Relaxed crystal structures

RhPd2Zn3 (P4/mmm), no spin, relaxed in r2SCAN:
{"group": "P4/mmm", "cell": {"a": 3.021, "c": 8.987}, "sites": [["Rh", "1a", 0, 0, 0], ["Pd", "2g", 0, 0, 0.3328], ["Zn", "2h", 0.5, 0.5, 0.1594], ["Zn", "1d", 0.5, 0.5, 0.5]]}

KRhZn4 (P4/mmm), relaxed in r2SCAN:
{"group": "P4/mmm", "cell": {"a": 3.964, "c": 8.84}, "sites": [["Rh", "1a", 0, 0, 0], ["Zn", "4i", 0, 0.5, 0.168], ["K", "1b", 0, 0, 0.5]]}

Li3RhZn2 (P4/mmm), no spin, relaxed in r2SCAN:
{"group": "P4/mmm", "cell": {"a": 3.002, "c": 10.581}, "sites": [["Rh", "1a", 0, 0, 0], ["Zn", "2h", 0.5, 0.5, 0.1361], ["Li", "2g", 0, 0, 0.2891], ["Li", "1d", 0.5, 0.5, 0.5]]}

Li3RuZn2 (P4/mmm), relaxed in r2SCAN:
{"group": "P4/mmm", "cell": {"a": 3.065, "c": 10.234}, "sites": [["Ru", "1a", 0, 0, 0], ["Zn", "2h", 0.5, 0.5, 0.1349], ["Li", "2g", 0, 0, 0.2837], ["Li", "1d", 0.5, 0.5, 0.5]]}

Li3PdZn2 (P4/mmm), no spin, relaxed in r2SCAN:
{"group": "P4/mmm", "cell": {"a": 3.128, "c": 9.767}, "sites": [["Pd", "1a", 0, 0, 0], ["Zn", "2h", 0.5, 0.5, 0.1441], ["Li", "2g", 0, 0, 0.2952], ["Li", "1d", 0.5, 0.5, 0.5]]}

BaRh2Zn2B (P4/mmm), relaxed in r2SCAN:
{"group": "P4/mmm", "cell": {"a": 4.164, "c": 6.173}, "sites": [["Ba", "1a", 0, 0, 0], ["B", "1b", 0, 0, 0.5], ["Rh", "2e", 0, 0.5, 0.5], ["Zn", "2h", 0.5, 0.5, 0.2511]]}

KRh2Zn2B (P4/mmm), relaxed in r2SCAN:
{"group": "P4/mmm", "cell": {"a": 4.143, "c": 5.916}, "sites": [["K", "1a", 0, 0, 0], ["B", "1b", 0, 0, 0.5], ["Rh", "2e", 0, 0.5, 0.5], ["Zn", "2h", 0.5, 0.5, 0.2392]]}

KPt2Zn2B (P4/mmm), no spin, relaxed in r2SCAN:
{"group": "P4/mmm", "cell": {"a": 4.241, "c": 5.88}, "sites": [["K", "1a", 0, 0, 0], ["B", "1b", 0, 0, 0.5], ["Pt", "2e", 0, 0.5, 0.5], ["Zn", "2h", 0.5, 0.5, 0.2235]]}

BaIr2Zn2B (P4/mmm), relaxed in r2SCAN:
{"group": "P4/mmm", "cell": {"a": 4.174, "c": 6.076}, "sites": [["Ba", "1a", 0, 0, 0], ["B", "1b", 0, 0, 0.5], ["Ir", "2e", 0, 0.5, 0.5], ["Zn", "2h", 0.5, 0.5, 0.2388]]}

BaCo2Zn2B (P4/mmm), relaxed in r2SCAN:
{"group": "P4/mmm", "cell": {"a": 3.918, "c": 6.436}, "sites": [["Ba", "1a", 0, 0, 0], ["B", "1b", 0, 0, 0.5], ["Co", "2e", 0, 0.5, 0.5], ["Zn", "2h", 0.5, 0.5, 0.2776]]}
